Relaxed structures from a DFT study of the (433) twin boundary in C11b MoSi2

They can include metastable forms and reference structures, such as a clean host or a free molecule. Learned potentials proposed many of the starting structures, and made any amorphous part.

One form of the boundary (38 Mo and 76 Si atoms), relaxed in r2SCAN:
114
Lattice="8.4484 0 0 -1.7973 7.6277 0 0 0 24.0291" pbc="T T T"
Mo 3.889 1.967 0.59
Si 3.31 4.504 0.588
Si 2.676 7.062 0.6
Si 2.084 0.185 1.234
Si 1.456 2.74 1.231
Mo 0.879 5.279 1.217
Si 7.512 3.508 1.839
Mo 8.095 0.951 1.86
Si 6.908 6.048 1.87
Si 5.69 1.729 2.506
Mo 5.108 4.277 2.457
Si 4.525 6.809 2.502
Si 3.269 2.499 3.054
Si 2.672 5.056 3.052
Mo 2.058 7.591 3.091
Si 1.431 0.743 3.706
Mo 0.869 3.275 3.66
Si 0.294 5.784 3.825
Si 6.931 4.05 4.334
Mo 6.349 6.548 4.348
Si 7.581 1.582 4.369
Mo 5 2.264 4.9
Si 4.43 4.721 4.903
Si 3.825 7.252 4.953
Si 3.27 0.348 5.519
Si 2.616 3.055 5.466
Mo 2.154 5.547 5.501
Mo 7.046 0.678 6.592
Si 6.427 3.127 6.607
Si 5.743 5.824 6.642
Si 0.333 2.416 6.95
Si -0.871 7.521 6.901
Mo -0.354 4.916 6.972
Mo 2.771 1.656 7.606
Si 2.126 4.168 7.621
Si 1.588 6.755 7.654
Si 5.188 0.876 8.215
Si 4.543 3.422 8.286
Mo 3.957 5.94 8.308
Si 7.595 0.086 8.933
Si 6.398 5.177 8.936
Mo 6.985 2.67 8.966
Si 0.956 1.872 9.497
Si 0.333 4.426 9.458
Mo -0.223 6.966 9.479
Si 3.356 1.117 10.118
Mo 2.741 3.637 10.113
Si 2.16 6.187 10.135
Si 4.552 5.418 10.735
Mo 5.774 0.328 10.756
Si 5.189 2.873 10.764
Si 7.58 2.108 11.396
Mo 6.994 4.668 11.398
Si 6.405 7.191 11.402
Mo 1.551 1.337 11.992
Si 0.966 3.883 11.988
Si 0.343 6.436 11.986
Si 3.975 0.566 12.614
Si 3.341 3.124 12.603
Mo 2.762 5.66 12.604
Mo 5.772 2.349 13.231
Si 5.195 4.888 13.246
Si 4.567 7.443 13.249
Si -0.257 1.58 13.885
Si -0.861 4.12 13.853
Mo -1.444 6.677 13.875
Si 2.126 0.819 14.517
Mo 1.543 3.351 14.471
Si 0.961 5.898 14.521
Mo 4.593 0.036 15.106
Si 3.979 2.572 15.066
Si 3.382 5.128 15.069
Mo 5.782 4.353 15.674
Si 5.22 6.885 15.721
Si 6.357 1.844 15.839
Si -0.28 3.578 16.349
Mo 0.302 1.08 16.363
Si -0.93 6.046 16.384
Si 2.221 2.907 16.918
Mo 1.651 5.364 16.914
Si 2.826 0.376 16.967
Mo 4.497 2.081 17.516
Si 4.035 4.572 17.481
Si 3.381 7.28 17.534
Si 0.224 4.501 18.622
Mo -0.395 6.95 18.607
Si 0.908 1.804 18.656
Si 7.522 0.107 18.916
Mo 7.005 2.712 18.986
Si 6.318 5.212 18.964
Si 4.525 3.459 19.636
Mo 3.88 5.971 19.62
Si 5.063 0.872 19.669
Si 1.463 6.752 20.23
Mo 2.694 1.688 20.323
Si 2.108 4.205 20.301
Si -0.944 7.541 20.948
Si 0.253 2.451 20.951
Mo -0.334 4.958 20.98
Mo 6.874 0.662 21.493
Si 6.318 3.202 21.472
Si 5.695 5.756 21.511
Si 4.491 1.441 22.15
Mo 3.91 3.991 22.128
Si 3.295 6.511 22.133
Si 2.099 2.209 22.749
Si 1.462 4.755 22.779
Mo 0.877 7.299 22.771
Si 0.246 0.437 23.417
Mo -0.343 2.96 23.412
Si -0.929 5.519 23.41
Si 6.308 1.192 24.001
Si 5.685 3.745 24.002
Mo 5.1 6.291 24.007

One form of the boundary (38 Mo and 76 Si atoms), relaxed in r2SCAN:
114
Lattice="8.4484 0 0 -1.7973 7.6277 0 0 0 24.0272" pbc="T T T"
Mo -0.336 1.968 0.57
Si -0.915 4.504 0.568
Si -1.549 7.062 0.58
Si 6.307 0.185 1.214
Si 5.679 2.74 1.212
Mo 5.102 5.279 1.198
Mo 3.87 0.952 1.841
Si 3.287 3.508 1.819
Si 2.683 6.048 1.85
Mo 0.883 4.277 2.436
Si 1.464 1.73 2.486
Si 0.3 6.809 2.482
Si 7.492 2.499 3.034
Si 6.896 5.056 3.032
Mo 6.282 7.592 3.071
Mo 5.092 3.275 3.643
Si 5.654 0.743 3.687
Si 4.517 5.785 3.805
Si 3.355 1.581 4.348
Si 2.705 4.05 4.314
Mo 2.125 6.548 4.328
Mo 0.776 2.264 4.88
Si 0.206 4.721 4.883
Si -0.399 7.252 4.933
Si 6.841 3.056 5.447
Si 7.494 0.348 5.499
Mo 6.379 5.547 5.481
Mo 2.823 0.678 6.572
Si 2.203 3.126 6.587
Si 1.52 5.823 6.621
Si 4.558 2.415 6.926
Mo 3.872 4.915 6.949
Si 3.354 7.521 6.881
Mo 6.997 1.656 7.585
Si 6.351 4.169 7.601
Si 5.814 6.755 7.634
Si 0.965 0.875 8.195
Si 0.32 3.422 8.266
Mo -0.266 5.939 8.288
Si 3.372 0.086 8.912
Mo 2.762 2.67 8.945
Si 2.175 5.177 8.915
Si 4.558 4.426 9.436
Si 5.182 1.871 9.475
Mo 4.002 6.965 9.458
Si 7.581 1.117 10.098
Mo 6.966 3.637 10.093
Si 6.386 6.187 10.115
Mo 1.551 0.328 10.736
Si 0.966 2.872 10.744
Si 0.329 5.418 10.714
Si 3.357 2.108 11.375
Mo 2.771 4.668 11.377
Si 2.182 7.191 11.381
Mo 5.776 1.336 11.972
Si 5.191 3.883 11.967
Si 4.568 6.435 11.965
Si 8.2 0.565 12.593
Si 7.566 3.124 12.582
Mo 6.987 5.66 12.583
Mo 1.549 2.349 13.211
Si 0.972 4.887 13.225
Si 0.344 7.442 13.228
Si 3.364 4.119 13.832
Si 3.968 1.58 13.864
Mo 2.781 6.676 13.854
Si 6.351 0.819 14.495
Mo 5.768 3.351 14.45
Si 5.187 5.898 14.5
Si -0.245 2.571 15.045
Si -0.841 5.128 15.048
Mo 0.369 0.036 15.085
Mo 1.559 4.352 15.657
Si 0.997 6.885 15.701
Si 2.134 1.843 15.818
Mo 4.526 1.08 16.341
Si 3.946 3.577 16.327
Si 3.296 6.047 16.362
Si 7.05 0.375 16.946
Si 6.445 2.907 16.897
Mo 5.875 5.363 16.893
Mo 0.272 2.081 17.494
Si -0.19 4.572 17.461
Si -0.843 7.279 17.512
Si 5.131 1.804 18.634
Si 4.448 4.502 18.601
Mo 3.828 6.95 18.585
Si 3.297 0.107 18.894
Si 2.093 5.212 18.94
Mo 2.779 2.713 18.962
Si 0.837 0.872 19.648
Si 0.3 3.459 19.615
Mo -0.346 5.972 19.599
Si 5.686 6.752 20.208
Mo 6.917 1.688 20.301
Si 6.331 4.206 20.279
Si 4.476 2.451 20.929
Si 3.279 7.542 20.926
Mo 3.889 4.958 20.958
Mo 2.649 0.662 21.471
Si 2.093 3.202 21.45
Si 1.469 5.756 21.489
Si 0.265 1.441 22.128
Mo -0.315 3.991 22.106
Si -0.93 6.511 22.111
Si 6.322 2.209 22.728
Mo 5.1 7.3 22.749
Si 5.685 4.755 22.757
Si 4.469 0.437 23.395
Mo 3.88 2.96 23.391
Si 3.294 5.52 23.389
Si 2.083 1.192 23.979
Si 1.46 3.745 23.98
Mo 0.875 6.291 23.985

One form of the boundary (74 Mo and 148 Si atoms), relaxed in r2SCAN:
222
Lattice="16.8967 0 0 -1.7973 7.6277 0 0 0 23.4623" pbc="T T T"
Si 16.012 2.14 0.108
Mo 15.43 4.68 0.088
Si 14.845 7.219 0.083
Mo 5.751 0.334 0.605
Si 5.162 2.882 0.602
Si 4.525 5.426 0.62
Mo 14.235 0.363 0.697
Si 13.648 2.905 0.741
Si 13.037 5.441 0.749
Si 3.325 1.13 1.236
Mo 2.713 3.653 1.242
Si 2.123 6.195 1.226
Si 11.825 1.142 1.325
Mo 11.212 3.669 1.324
Si 10.657 6.206 1.307
Si 0.912 1.905 1.935
Si 9.397 1.89 1.908
Si 8.752 4.433 1.927
Mo 8.208 6.963 1.902
Si 0.288 4.455 1.991
Mo -0.27 7.008 1.978
Si 7.591 0.111 2.396
Mo 6.952 2.688 2.367
Si 6.379 5.169 2.408
Si 15.998 0.129 2.632
Mo 15.417 2.668 2.602
Si 14.858 5.208 2.716
Si 4.52 3.421 3.04
Mo 3.935 5.942 3.037
Si 5.163 0.889 3.109
Mo 12.4 6.004 3.176
Si 13.688 0.903 3.325
Si 13.097 3.474 3.371
Si 9.999 6.772 3.646
Mo 11.201 1.648 3.739
Mo 2.758 1.653 3.707
Si 2.117 4.142 3.658
Si 10.484 4.151 3.679
Si 1.558 6.764 3.668
Mo 8.119 4.913 4.483
Si 7.587 7.56 4.462
Si 0.298 2.43 4.559
Mo -0.24 4.938 4.596
Si 5.746 5.86 4.637
Si -0.912 7.537 4.59
Mo 7.044 0.69 4.688
Si 6.438 3.111 4.661
Si 8.887 2.425 4.778
Si 13.133 4.884 5.578
Si 12.581 7.293 5.581
Si 3.296 0.366 5.739
Si 11.898 0.373 5.708
Si 11.229 3.164 5.744
Mo 2.159 5.548 5.736
Mo 10.693 5.581 5.693
Si 2.685 3.076 5.763
Mo 13.562 2.249 5.947
Mo 5.001 2.258 6.336
Si 4.443 4.726 6.326
Si 3.839 7.246 6.274
Si 15.953 1.422 6.723
Si 15.294 4.006 6.651
Mo 14.798 6.564 6.76
Si 7.534 1.573 6.89
Si 6.904 4.08 6.874
Mo 6.358 6.561 6.882
Si 8.77 5.826 7.33
Si 1.426 0.689 7.439
Mo 0.815 3.214 7.351
Mo 9.322 3.296 7.361
Si 0.238 5.746 7.358
Si 9.908 0.746 7.45
Si 11.808 2.502 8.026
Si 11.22 5.091 8.05
Mo 12.315 0.001 8.052
Si 3.241 2.457 8.135
Mo 2.053 7.542 8.107
Si 2.653 5.015 8.15
Si 14.163 1.716 8.56
Si 12.999 6.785 8.565
Si 5.673 1.718 8.704
Mo 13.595 4.235 8.666
Mo 5.093 4.257 8.731
Si 4.519 6.797 8.7
Si 15.354 6.02 9.239
Mo 16.559 0.947 9.26
Mo 8.107 0.962 9.285
Si 7.527 3.507 9.304
Si 15.964 3.478 9.264
Si 6.915 6.045 9.293
Si 10.566 0.191 9.866
Si 1.43 2.713 9.939
Si 9.937 2.748 9.864
Mo 0.865 5.234 9.934
Mo 9.358 5.268 9.87
Si 2.064 0.149 9.952
Mo 12.369 1.958 10.503
Si 11.79 4.496 10.497
Si 11.168 7.05 10.501
Mo 3.869 1.944 10.569
Si 3.287 4.481 10.591
Si 2.657 7.031 10.579
Si 14.794 1.174 11.145
Si 14.174 3.733 11.111
Mo 13.58 6.277 11.141
Si 6.302 1.18 11.18
Si 5.671 3.73 11.197
Mo 5.096 6.277 11.172
Si 8.708 0.432 11.725
Mo 8.116 2.953 11.712
Si 7.54 5.517 11.709
Si 0.254 0.409 11.814
Mo -0.331 2.947 11.819
Si -0.912 5.488 11.84
Si 9.938 4.746 12.333
Mo 9.349 7.294 12.336
Si 10.575 2.202 12.351
Mo 0.865 7.264 12.428
Si 2.062 2.186 12.48
Si 1.451 4.723 12.473
Si 4.443 1.422 13.038
Si 12.977 1.432 12.957
Mo 12.386 3.975 12.973
Si 11.775 6.498 12.967
Mo 3.888 3.958 13.055
Si 3.275 6.485 13.056
Mo 6.891 0.665 13.634
Si 5.702 5.738 13.639
Mo 15.37 0.62 13.709
Si 6.348 3.195 13.658
Si 14.811 3.173 13.722
Si 14.187 5.723 13.666
Si 8.72 2.459 14.139
Mo 8.147 4.94 14.098
Si 7.509 7.516 14.127
Mo -0.318 4.96 14.334
Si 0.241 2.419 14.447
Si -0.899 7.499 14.363
Mo 11.164 1.686 14.768
Si 10.58 4.207 14.771
Si 9.936 6.739 14.84
Mo 2.699 1.623 14.908
Si 2.002 4.154 15.102
Si 1.412 6.724 15.056
Si 5.101 0.856 15.377
Si 13.542 0.863 15.399
Si 4.615 3.477 15.41
Si 12.982 3.486 15.389
Mo 12.342 5.974 15.438
Mo 3.899 5.98 15.47
Si 7.513 0.067 16.194
Mo 6.981 2.715 16.214
Si 16.011 0.091 16.321
Mo 15.34 2.69 16.328
Si 14.801 5.197 16.29
Si 9.353 1.768 16.368
Si 8.661 4.517 16.393
Mo 8.056 6.938 16.42
Si 6.212 5.202 16.51
Si 2.519 0.334 17.312
Si 1.966 2.744 17.309
Mo 4.407 2.047 17.424
Si 3.201 7.255 17.439
Mo 12.94 2.08 17.467
Si 3.87 4.464 17.475
Si 12.414 4.552 17.494
Si 11.803 7.261 17.47
Mo 1.538 5.379 17.678
Si 11.26 0.382 18.005
Si 10.656 2.902 18.057
Mo 10.099 5.369 18.067
Si -0.195 3.622 18.382
Mo 0.301 1.064 18.491
Si -0.854 6.206 18.454
Mo 8.741 1.066 18.613
Si 8.196 3.548 18.605
Si 7.565 6.054 18.621
Si 6.329 1.801 19.061
Si 14.861 1.881 19.089
Mo 5.777 4.332 19.092
Mo 14.284 4.413 19.082
Si 5.191 6.882 19.181
Si 13.674 6.939 19.17
Mo 13.047 0.086 19.838
Si 3.88 2.536 19.781
Si 3.292 5.125 19.757
Mo 2.784 7.626 19.783
Si 12.446 2.613 19.882
Si 11.859 5.171 19.866
Si 2.1 0.843 20.296
Si 0.937 5.911 20.291
Si 10.58 0.83 20.431
Mo 1.504 3.392 20.398
Si 9.426 5.909 20.435
Mo 10.007 3.37 20.462
Si -0.255 1.607 20.97
Si 8.184 1.582 21.025
Si -0.865 4.15 20.995
Si 7.573 4.121 21.035
Mo -1.46 6.681 20.991
Mo 6.992 6.666 21.016
Mo 5.742 2.36 21.601
Si 5.162 4.88 21.595
Si 4.533 7.437 21.597
Mo 14.235 2.393 21.665
Si 13.669 4.915 21.67
Si 13.036 7.479 21.683
Si 3.931 0.577 22.232
Si 3.31 3.131 22.228
Mo 2.73 5.669 22.235
Si 12.442 0.596 22.31
Si 11.813 3.146 22.322
Mo 11.23 5.684 22.3
Si 0.925 3.895 22.842
Mo 1.52 1.351 22.872
Mo 10.004 1.351 22.903
Si 9.428 3.898 22.928
Si 8.798 6.447 22.911
Si 0.305 6.453 22.876
Si 7.559 2.111 23.44
Mo 6.983 4.674 23.443
Si 6.391 7.196 23.456

One form of the boundary (38 Mo and 76 Si atoms), relaxed in r2SCAN:
114
Lattice="8.4484 0 0 -1.7973 7.6277 0 0 0 24.1296" pbc="T T T"
Si 4.558 1.772 0.618
Si 3.919 4.33 0.625
Mo 3.337 6.862 0.613
Si 2.695 0.009 1.278
Mo 2.124 2.544 1.261
Si 1.53 5.091 1.254
Si 0.326 0.768 1.899
Si -0.283 3.305 1.893
Mo -0.882 5.857 1.859
Si 5.778 4.074 2.434
Si 5.161 6.641 2.445
Mo 6.351 1.541 2.451
Si 3.877 2.324 3.119
Mo 3.311 4.873 3.113
Si 2.71 7.401 3.083
Mo 2.112 0.535 3.767
Si 0.893 5.618 3.773
Si 1.546 3.083 3.856
Mo 7.534 3.87 4.295
Si -1.435 6.386 4.425
Si -0.213 1.336 4.483
Si 5.121 4.629 4.748
Si 5.66 1.991 4.763
Mo 4.534 7.135 4.83
Si 3.926 0.316 5.676
Mo 3.393 2.821 5.708
Si 2.711 5.402 5.653
Si -0.712 5.152 6.64
Si -0.154 2.723 6.671
Mo 5.835 3.43 6.741
Si 5.235 5.869 6.747
Si 6.405 1.014 6.795
Mo 0.284 0.087 6.939
Si 2.037 1.818 7.621
Mo 1.53 4.403 7.722
Si 0.901 6.89 7.677
Mo 4.477 1.052 8.314
Si 3.884 3.595 8.33
Si 3.283 6.167 8.398
Si 6.97 0.28 9.019
Mo 5.711 5.398 9.026
Si 6.372 2.856 9.055
Si -0.274 4.597 9.527
Si -0.906 7.157 9.518
Mo 0.316 2.047 9.604
Si 2.705 1.301 10.175
Si 2.09 3.84 10.173
Mo 1.502 6.391 10.185
Si 5.103 0.535 10.82
Mo 4.524 3.063 10.827
Si 3.934 5.603 10.839
Si 6.954 2.292 11.479
Si 6.332 4.841 11.477
Mo 5.741 7.379 11.456
Si 0.894 1.538 12.026
Si -0.289 6.617 12.043
Mo 0.3 4.076 12.055
Mo 3.314 0.766 12.678
Si 2.732 3.298 12.69
Si 2.093 5.856 12.683
Si 5.121 2.536 13.319
Mo 4.527 5.083 13.326
Si 3.956 7.619 13.342
Mo 7.533 1.771 13.924
Si 6.934 4.323 13.958
Si 6.325 6.859 13.963
Si 1.49 0.987 14.51
Si 0.873 3.554 14.499
Mo 0.301 6.087 14.516
Si 3.941 0.226 15.148
Mo 3.34 2.755 15.178
Si 2.774 5.304 15.183
Si 5.758 2.01 15.838
Mo 4.539 7.093 15.832
Si 5.105 4.545 15.921
Mo -0.883 3.758 16.36
Si 8.086 1.242 16.489
Si 6.864 6.292 16.548
Si 1.53 2.999 16.813
Si 0.991 5.636 16.828
Mo 2.117 0.493 16.894
Si 3.94 2.226 17.718
Si 2.725 7.312 17.741
Mo 3.258 4.807 17.773
Si 7.363 2.475 18.705
Si 6.805 4.905 18.736
Si 1.416 1.758 18.812
Mo 0.816 4.197 18.806
Si 0.246 6.614 18.86
Mo 6.367 7.541 19.004
Si 5.75 0.737 19.741
Si 4.614 5.809 19.685
Mo 5.121 3.225 19.787
Si 2.767 4.033 20.394
Mo 2.174 6.576 20.379
Si 3.368 1.461 20.463
Mo 0.94 2.23 21.09
Si 0.279 4.772 21.12
Si -0.319 7.347 21.084
Si 7.557 0.471 21.582
Si 6.925 3.031 21.591
Mo 6.335 5.58 21.669
Mo 5.149 1.237 22.249
Si 4.561 3.788 22.238
Si 3.946 6.326 22.24
Si 2.717 2.024 22.903
Mo 2.127 4.565 22.892
Si 1.548 7.093 22.885
Mo 0.91 0.249 23.521
Si 0.319 2.787 23.542
Si -0.303 5.335 23.543
Si 6.94 1.011 24.108
Mo 6.351 3.551 24.12
Si 5.757 6.089 24.09

One form of the boundary (78 Mo and 156 Si atoms), relaxed in r2SCAN:
234
Lattice="16.8967 0 0 -1.7973 7.6277 0 0 0 24.7907" pbc="T T T"
Si 15.419 0.981 0.004
Mo 14.829 3.516 0.006
Si 14.248 6.055 -0.001
Si 4.618 1.747 0.581
Si 13.031 1.742 0.644
Si 3.992 4.3 0.61
Mo 3.403 6.837 0.599
Mo 11.823 6.825 0.631
Si 12.397 4.293 0.661
Mo 2.19 2.525 1.178
Mo 10.616 2.528 1.249
Si 1.609 5.051 1.189
Si 10.02 5.055 1.249
Si 0.981 7.596 1.18
Si 9.396 7.606 1.259
Si 0.375 0.736 1.85
Mo -0.843 5.81 1.84
Si 8.813 0.749 1.851
Si -0.265 3.274 1.866
Si 8.197 3.297 1.864
Mo 7.604 5.833 1.861
Mo 6.396 1.522 2.487
Mo 14.807 1.506 2.488
Si 14.227 4.04 2.468
Si 5.801 4.059 2.457
Si 5.198 6.613 2.492
Si 13.625 6.604 2.466
Mo 3.418 4.809 3.108
Si 2.823 7.371 3.12
Si 11.2 7.371 3.129
Si 3.983 2.287 3.15
Si 12.349 2.282 3.182
Mo 11.8 4.827 3.204
Mo 2.173 0.541 3.588
Si 1.601 3.017 3.618
Si 1.013 5.591 3.623
Mo 10.596 0.528 3.669
Si 9.397 5.617 3.739
Si 9.991 3.058 3.822
Si -0.281 1.266 4.316
Si 8.242 1.345 4.299
Mo -0.857 3.789 4.279
Mo 7.584 3.884 4.259
Si -1.434 6.371 4.354
Si 7.046 6.379 4.35
Si 14.098 1.968 4.916
Si 13.645 4.601 4.889
Mo 13.032 7.111 4.916
Si 5.751 2.045 4.965
Si 5.222 4.648 4.975
Mo 4.645 7.131 4.964
Si 12.237 0.186 5.652
Si 2.836 5.44 5.702
Mo 11.592 2.613 5.766
Mo 3.403 2.802 5.77
Si 0.999 3.744 5.842
Si 11.172 5.381 5.824
Si 1.714 0.957 5.897
Mo 0.464 6.172 5.916
Si 4.189 0.263 6.08
Si 8.863 2.844 6.219
Mo 9.176 0.285 6.436
Si 8.032 5.279 6.425
Si 14.749 0.918 6.974
Si 6.766 1.082 6.975
Mo 14.218 3.377 6.96
Mo 6.221 3.511 6.989
Si 13.56 5.835 6.959
Si 5.789 6.057 7.054
Mo 0.198 0.118 7.531
Si -0.379 2.576 7.493
Si -0.981 5.07 7.464
Si 9.356 6.926 7.862
Si 10.454 1.873 8.033
Mo 9.921 4.421 7.986
Si 2.122 1.925 8.116
Mo 1.547 4.395 8.111
Si 0.949 7.038 8.124
Si 12.285 3.608 8.5
Si 4.013 3.683 8.467
Mo 4.586 1.131 8.575
Mo 12.877 1.076 8.583
Si 11.674 6.165 8.626
Si 3.309 6.162 8.708
Si 6.914 0.266 9.336
Si 15.32 0.312 9.333
Mo 14.137 5.42 9.321
Si 6.319 2.904 9.416
Si 14.728 2.887 9.357
Mo 5.603 5.388 9.422
Si 8.08 4.644 9.751
Si 7.461 7.135 9.815
Mo 0.28 2.098 9.936
Mo 8.698 2.061 9.896
Si -0.304 4.639 9.91
Si -0.946 7.184 9.906
Mo 9.889 6.431 10.447
Si 11.091 1.318 10.477
Si 2.095 3.874 10.538
Si 10.484 3.875 10.454
Mo 1.48 6.434 10.544
Si 2.714 1.338 10.556
Si 5.089 0.57 11.141
Si 13.476 0.565 11.103
Mo 12.913 3.09 11.114
Si 12.315 5.627 11.108
Mo 4.491 3.076 11.173
Si 3.883 5.629 11.186
Si 6.912 2.314 11.804
Si 15.352 2.328 11.785
Si 6.302 4.866 11.793
Si 14.723 4.879 11.778
Mo 5.695 7.404 11.789
Mo 14.139 7.423 11.774
Si 9.29 1.553 12.333
Si 0.852 1.572 12.395
Mo 0.27 4.112 12.401
Mo 8.709 4.095 12.361
Si -0.319 6.647 12.4
Si 8.115 6.633 12.363
Mo 3.277 0.803 13.026
Mo 11.697 0.791 12.995
Si 11.108 3.328 13.005
Si 2.069 5.886 13.04
Si 10.481 5.88 12.977
Si 2.702 3.335 13.056
Si 14.119 0.032 13.575
Si 5.079 2.573 13.645
Si 13.491 2.577 13.584
Mo 4.483 5.1 13.644
Mo 12.909 5.103 13.574
Si 5.703 0.022 13.655
Mo 15.942 1.818 14.235
Si 6.286 6.879 14.247
Si 14.725 6.892 14.245
Mo 7.495 1.795 14.256
Si 6.902 4.331 14.259
Si 15.364 4.354 14.261
Si 1.474 1.024 14.861
Si 9.901 1.014 14.888
Si 0.872 3.587 14.864
Si 9.298 3.569 14.853
Mo 0.292 6.122 14.884
Mo 8.703 6.106 14.882
Si 3.899 0.256 15.525
Si 12.276 0.256 15.515
Mo 11.682 2.818 15.503
Si 11.116 5.34 15.546
Mo 3.3 2.801 15.599
Si 2.75 5.346 15.578
Si 14.086 2.037 16.019
Si 13.499 4.611 16.014
Mo 12.926 7.086 15.983
Si 5.703 2.011 16.134
Mo 4.503 7.1 16.064
Si 5.108 4.57 16.217
Si 8.053 1.249 16.746
Si 16.533 1.257 16.749
Mo 7.515 3.744 16.655
Mo 15.956 3.839 16.674
Si 6.857 6.282 16.694
Si 15.38 6.361 16.711
Mo 2.067 0.517 17.311
Si 1.455 3.026 17.285
Si 1.001 5.66 17.312
Mo 10.455 0.496 17.359
Si 9.878 2.98 17.37
Si 9.348 5.583 17.361
Si 2.863 7.442 18.047
Si 12.263 2.187 18.097
Si 3.927 2.247 18.219
Si 14.101 3.883 18.237
Mo 11.697 4.825 18.165
Mo 3.508 5.014 18.161
Mo 14.636 1.456 18.311
Si 13.385 6.671 18.293
Si 10.91 7.365 18.476
Si 6.237 4.783 18.614
Si 7.067 2.348 18.82
Mo 5.923 7.342 18.831
Si 9.31 1.571 19.45
Si 1.539 1.793 19.355
Mo 8.879 4.116 19.384
Mo 0.881 4.251 19.356
Si 8.334 6.546 19.371
Si 0.35 6.71 19.369
Si 16.08 2.558 19.86
Si 15.478 5.052 19.888
Mo 14.901 7.509 19.926
Si 5.743 0.701 20.257
Mo 5.178 3.206 20.381
Si 4.645 5.754 20.428
Si 14.151 0.59 20.52
Mo 13.552 3.233 20.506
Si 12.977 5.702 20.512
Si 11.087 3.945 20.862
Si 2.814 4.02 20.895
Si 3.425 1.462 21.021
Mo 10.513 6.496 20.971
Mo 2.222 6.552 20.978
Si 11.79 1.466 21.104
Mo 0.962 2.208 21.716
Si -0.22 7.316 21.729
Si 8.186 7.362 21.732
Mo 9.496 2.239 21.817
Si 0.371 4.741 21.753
Si 8.781 4.724 21.811
Si 7.019 2.984 22.147
Si 7.638 0.493 22.21
Si 16.045 0.444 22.301
Si 15.403 2.988 22.305
Mo 14.819 5.529 22.332
Mo 6.402 5.566 22.291
Mo 5.21 1.196 22.843
Si 4.615 3.753 22.85
Mo 13.62 1.194 22.939
Si 13.004 3.754 22.933
Si 4.009 6.309 22.872
Si 12.385 6.289 22.951
Si 2.785 2 23.503
Mo 2.186 4.538 23.51
Si 1.623 7.063 23.499
Si 10.011 7.057 23.536
Si 11.216 1.999 23.581
Mo 10.608 4.552 23.568
Mo 0.961 0.204 24.17
Mo 9.405 0.224 24.184
Si 0.377 2.749 24.174
Si 8.797 2.761 24.188
Si -0.253 5.299 24.18
Si 8.188 5.313 24.199
Si 5.81 6.074 24.729
Si 6.984 0.994 24.758
Mo 6.391 3.532 24.756

The cleaved cell (38 Mo and 76 Si atoms), relaxed in r2SCAN:
114
Lattice="8.4484 0 0 -1.7973 7.6277 0 0 0 37.0272" pbc="T T F"
Si 2.299 3.089 6.932
Mo 2.805 0.612 7.035
Si 1.605 5.764 7.1
Si 4.552 2.388 7.593
Si 3.405 7.478 7.614
Mo 3.96 4.955 7.651
Si 6.406 4.174 8.215
Si 5.764 6.719 8.184
Mo 6.961 1.627 8.275
Si 0.953 0.848 8.641
Si 0.338 3.4 8.657
Mo -0.214 5.925 8.816
Si 3.368 0.116 9.408
Mo 2.784 2.656 9.442
Si 2.189 5.163 9.436
Si 5.197 1.869 10.041
Si 4.577 4.417 10.03
Mo 3.985 6.957 10.069
Si 7.596 1.11 10.625
Mo 6.99 3.644 10.669
Si 6.415 6.185 10.652
Si 0.351 5.418 11.248
Mo 1.559 0.33 11.271
Si 0.97 2.869 11.251
Si 3.365 2.109 11.894
Mo 2.778 4.655 11.923
Si 2.183 7.189 11.916
Mo 5.789 1.334 12.53
Si 5.207 3.88 12.508
Si 4.586 6.428 12.526
Si 8.212 0.565 13.126
Si 7.587 3.116 13.124
Mo 7.004 5.659 13.141
Mo 1.562 2.35 13.757
Si 0.984 4.879 13.77
Si 0.355 7.438 13.763
Si 3.979 1.578 14.393
Si 3.375 4.113 14.373
Mo 2.786 6.662 14.397
Si 6.365 0.815 15.029
Mo 5.786 3.351 14.992
Si 5.201 5.894 15.038
Mo 0.383 0.033 15.626
Si -0.235 2.562 15.581
Si -0.824 5.128 15.593
Si 1.005 6.885 16.247
Mo 1.586 4.338 16.265
Si 2.145 1.83 16.351
Mo 4.535 1.075 16.865
Si 3.975 3.567 16.86
Si 3.324 6.059 16.887
Si 6.447 2.903 17.435
Mo 5.883 5.365 17.433
Si 7.05 0.374 17.477
Mo 0.265 2.077 18.024
Si -0.206 4.567 18.012
Si -0.85 7.282 18.047
Si 4.444 4.522 19.134
Mo 3.817 6.961 19.112
Si 5.114 1.812 19.155
Si 3.28 0.112 19.416
Mo 2.753 2.736 19.431
Si 2.061 5.226 19.388
Mo -0.363 5.978 20.126
Si 0.814 0.875 20.176
Si 0.282 3.458 20.151
Si 5.67 6.762 20.737
Mo 6.898 1.697 20.822
Si 6.315 4.216 20.809
Si 4.458 2.465 21.447
Si 3.261 7.546 21.446
Mo 3.873 4.966 21.472
Mo 2.633 0.674 21.979
Si 2.079 3.212 21.96
Si 1.455 5.762 21.999
Mo -0.332 3.998 22.626
Si -0.949 6.521 22.636
Si 0.249 1.45 22.65
Si 6.298 2.22 23.251
Si 5.662 4.762 23.281
Mo 5.083 7.307 23.271
Si 4.455 0.444 23.906
Mo 3.863 2.973 23.9
Si 3.279 5.529 23.915
Si 2.07 1.204 24.496
Si 1.451 3.757 24.497
Mo 0.859 6.297 24.491
Mo -0.358 1.982 25.106
Si -0.949 4.516 25.115
Si -1.569 7.068 25.131
Si 6.283 0.2 25.78
Si 5.663 2.744 25.778
Mo 5.076 5.286 25.761
Mo 3.853 0.97 26.362
Si 3.278 3.511 26.378
Si 2.663 6.066 26.406
Si 1.441 1.744 26.992
Mo 0.85 4.285 26.957
Si 0.264 6.825 26.986
Si 7.504 2.491 27.591
Si 6.885 5.072 27.622
Mo 6.3 7.609 27.586
Mo 5.1 3.253 28.213
Si 5.65 0.728 28.364
Si 4.469 5.804 28.391
Si 3.271 1.503 28.812
Si 2.629 4.047 28.844
Mo 2.029 6.582 28.755
Mo 0.825 2.281 29.376
Si 0.272 4.806 29.413
Si -0.38 7.344 29.435
Si 6.92 3.093 29.927
Mo 6.322 5.567 29.995
Si 7.615 0.416 30.095
